Relaxed surfaces of TiSn2O6 (P-421m)

Miller indices refer to the conventional cell with roughly a = 4.7 Å, c = 9.4 Å. A slab's termination, or an adsorbate's site, needn't be the most stable one. Unless it was free, the lattice is the bulk crystal's, which may come from another functional.

A (110) slab (36 O, 12 Sn and 6 Ti atoms), relaxed in RPBE:
54
Lattice="6.7984 0 0 0 9.527 0 0 0 24.1799" pbc="T T F"
O 1.7 0.685 7.393
O 1.7 3.95 7.385
O 1.7 7.274 7.416
Ti 1.7 8.76 8.436
O 3.868 2.276 8.531
O 6.329 2.276 8.531
O 3.841 5.58 8.463
O 6.357 5.58 8.463
O 3.835 8.83 8.519
O 6.363 8.83 8.519
Sn 1.7 2.336 8.617
Sn 1.7 5.578 8.588
Sn 5.099 3.93 8.715
Sn 5.099 7.212 8.75
Ti 5.099 0.748 8.902
O 1.7 3.963 10.033
O 1.7 7.177 10.007
O 1.7 0.785 10.093
O 5.099 0.709 10.738
O 5.099 3.955 10.751
O 5.099 7.234 10.797
Ti 1.7 0.759 12.09
O 0.359 2.291 12.09
O 3.04 2.291 12.09
Sn 5.099 2.347 12.09
Sn 1.7 3.935 12.09
O 0.342 5.568 12.09
O 3.057 5.568 12.09
Sn 5.099 5.564 12.09
Sn 1.7 7.201 12.09
Ti 5.099 8.691 12.09
O 0.289 8.834 12.09
O 3.111 8.834 12.09
O 5.099 0.709 13.442
O 5.099 3.955 13.429
O 5.099 7.234 13.383
O 1.7 0.785 14.087
O 1.7 3.963 14.147
O 1.7 7.177 14.172
Ti 5.099 0.748 15.278
Sn 5.099 7.212 15.43
Sn 5.099 3.93 15.465
Sn 1.7 2.336 15.562
O 3.868 2.276 15.649
O 6.329 2.276 15.649
Sn 1.7 5.578 15.592
O 3.841 5.58 15.717
O 6.357 5.58 15.717
Ti 1.7 8.76 15.744
O 3.835 8.83 15.661
O 6.363 8.83 15.661
O 1.7 0.685 16.787
O 1.7 3.95 16.795
O 1.7 7.274 16.764

A (110) slab with H added as an adsorbate (1 H, 36 O, 12 Sn and 6 Ti atoms), relaxed in RPBE with the first 36 atoms held:
55
Lattice="6.7984 0 0 0 9.527 0 0 0 24.1799" pbc="T T F"
O 1.7 0.685 6.143
O 1.7 3.95 6.135
O 1.7 7.274 6.166
O 3.841 5.58 7.213
O 6.357 5.58 7.213
Ti 1.7 8.76 7.186
O 3.868 2.276 7.281
O 6.329 2.276 7.281
Sn 1.7 5.578 7.338
O 3.835 8.83 7.269
O 6.363 8.83 7.269
Sn 1.7 2.336 7.367
Sn 5.099 3.93 7.465
Sn 5.099 7.212 7.5
Ti 5.099 0.748 7.652
O 1.7 0.785 8.843
O 1.7 3.963 8.783
O 1.7 7.177 8.757
O 5.099 0.709 9.488
O 5.099 3.955 9.501
O 5.099 7.234 9.547
Ti 1.7 0.759 10.84
O 0.359 2.291 10.84
O 3.04 2.291 10.84
Sn 5.099 2.347 10.84
Sn 1.7 3.935 10.84
O 0.342 5.568 10.84
O 3.057 5.568 10.84
Sn 5.099 5.564 10.84
Sn 1.7 7.201 10.84
Ti 5.099 8.691 10.84
O 0.289 8.834 10.84
O 3.111 8.834 10.84
O 5.099 7.234 12.133
O 5.099 0.709 12.192
O 5.099 3.955 12.179
O 1.688 0.736 12.837
O 1.684 7.22 12.913
O 1.695 3.958 12.979
Ti 5.092 0.75 14.037
Sn 1.691 2.255 14.24
Sn 5.074 3.916 14.23
Sn 5.095 7.231 14.22
Sn 1.69 5.658 14.276
O 3.817 2.247 14.397
O 6.358 2.26 14.448
O 3.81 8.879 14.409
O 6.378 8.878 14.414
O 3.797 5.574 14.46
O 6.379 5.558 14.53
Ti 1.69 8.781 14.519
O 1.693 7.283 15.538
O 1.691 0.706 15.579
O 1.787 3.933 15.637
H 1.13 3.91 16.352
